Relaxed surfaces of RuTi2Ag2 (I4/mmm)

Miller indices refer to the conventional cell with roughly a = 3.0 Å, c = 17.4 Å. A slab's termination, or an adsorbate's site, needn't be the most stable one. Unless it was free, the lattice is the bulk crystal's, which may come from another functional.

A (001) slab (4 Ag, 2 Ru and 4 Ti atoms), relaxed in r2SCAN:
10
Lattice="2.9914 0 0 0 2.9914 0 0 0 30.8702" pbc="T T F"
Ag 0 0 7.364
Ti 1.496 1.496 9.336
Ru 0 0 10.933
Ti 1.496 1.496 12.462
Ag 0 0 14.455
Ag 1.496 1.496 16.416
Ti 0 0 18.408
Ru 1.496 1.496 19.938
Ti 0 0 21.535
Ag 1.496 1.496 23.506
